Relaxed structures: Fd-3m MgAl2O4(100) on I-4 ZnAl2Se4(100)

2 cells of MgAl2O4(100) on 1 of ZnAl2Se4(100), with [011] along [010]; the film is strained by −2.8% and −4.8% in the plane and +4.1% along its normal. The learned potential PET-MAD placed the film on the substrate, for up to three pairs of terminations. DFT then relaxed up to 6 Å on each side of the interface, with the rest of the substrate held and the rest of the film rigid, and the same atoms of each slab alone.

The strained slab of Fd-3m MgAl2O4(100) alone (36 Al, 18 Mg and 72 O atoms), relaxed in r2SCAN+rVV10:
126
Lattice="5.5429 0 0 0 10.8518 0 0 0 33.6" pbc="T T F"
Mg 5.535 7.213 6.756
O 0.312 9.032 6.79
O 1.282 5.944 7.112
O 1.032 1.156 7.303
Al 0.605 10.431 7.611
O 4.104 6.521 7.766
Al 2.459 6.303 8.204
Mg 1.224 2.515 8.527
O 5.333 10.299 9.281
O 2.903 4.854 9.377
O 2.896 10.222 9.383
O 5.442 4.653 9.522
Al 4.498 6.173 9.501
Al 4.093 8.858 9.647
Al 4.029 0.729 9.707
O 2.803 2.169 9.708
O 2.817 7.47 9.685
O 5.286 2.1 9.766
Al 4.09 3.532 9.814
O 5.473 7.636 9.813
Mg 1.336 10.152 10.53
Mg 1.422 4.815 10.646
O 4.147 6.267 11.512
O 4.075 8.778 11.534
O 4.061 0.832 11.564
O 4.049 3.329 11.638
Al 2.715 7.484 11.638
Al 2.668 2.072 11.733
Al 5.472 2.074 11.72
Al 5.51 7.535 11.685
O 1.302 0.803 11.822
O 1.308 3.329 11.862
O 1.346 6.249 11.873
O 1.343 8.78 11.877
Mg 4.103 4.859 12.785
Mg 4.088 10.201 12.784
O 0.05 2.074 13.647
O 2.598 2.075 13.647
O 0.05 7.5 13.647
O 2.598 7.5 13.647
Al 1.324 0.718 13.806
Al 1.324 3.431 13.807
Al 1.324 6.144 13.806
Al 1.324 8.857 13.807
O 0.05 4.787 13.966
O 2.598 4.787 13.966
O 0.05 10.213 13.966
O 2.598 10.213 13.966
Mg 4.096 2.075 14.838
Mg 4.096 7.501 14.838
O 1.324 0.612 15.748
O 1.324 3.537 15.747
O 1.324 6.038 15.748
O 1.324 8.962 15.747
Al 2.71 4.788 15.903
Al 5.481 4.788 15.903
Al 2.71 10.214 15.903
Al 5.481 10.213 15.903
O 4.096 0.613 16.059
O 4.095 3.536 16.06
O 4.096 6.039 16.059
O 4.095 8.962 16.06
Mg 1.324 2.075 16.968
Mg 1.324 7.5 16.968
O 2.821 4.787 17.842
O 5.37 4.787 17.842
O 2.821 10.213 17.842
O 5.37 10.213 17.842
Al 4.095 0.718 18.002
Al 4.096 3.431 18
Al 4.095 6.144 18.002
Al 4.096 8.857 18
O 2.821 2.075 18.16
O 5.37 2.074 18.16
O 2.821 7.5 18.16
O 5.37 7.5 18.16
Mg 1.325 4.788 19.033
Mg 1.325 10.214 19.033
O 4.095 0.824 19.942
O 4.096 3.325 19.943
O 4.095 6.25 19.942
O 4.096 8.751 19.943
Al 2.71 2.075 20.098
Al 5.481 2.075 20.098
Al 2.71 7.501 20.098
Al 5.481 7.501 20.098
O 1.323 0.823 20.254
O 1.324 3.326 20.254
O 1.323 6.249 20.254
O 1.324 8.752 20.254
Mg 4.15 4.781 21.163
Mg 4.15 10.207 21.163
O 0.045 2.077 22.042
O 2.602 2.073 22.032
O 0.045 7.503 22.042
O 2.602 7.499 22.032
Al 1.304 0.733 22.169
Al 1.33 3.438 22.2
Al 1.304 6.158 22.169
Al 1.33 8.863 22.2
O 2.612 4.857 22.304
O 2.612 10.283 22.304
O 0.086 4.809 22.384
O 0.086 10.235 22.384
Mg 4.097 1.92 23.25
Mg 4.097 7.346 23.25
O 1.426 3.501 24.055
Al 2.778 4.82 24.128
O 1.426 8.927 24.055
Al 2.778 10.246 24.128
O 1.382 0.572 24.395
O 4.002 3.474 24.396
O 1.382 5.998 24.395
O 4.002 8.899 24.396
O 4.181 0.477 24.536
Al 0.027 4.681 24.495
O 4.181 5.903 24.536
Al 0.027 10.107 24.495
Mg 1.434 2.24 25.584
Mg 1.434 7.666 25.584
Al 4.155 2.997 26.131
Al 4.155 8.423 26.131
O 0.15 3.704 26.205
O 0.15 9.13 26.205
O 2.831 2.333 26.829
O 2.831 7.758 26.829
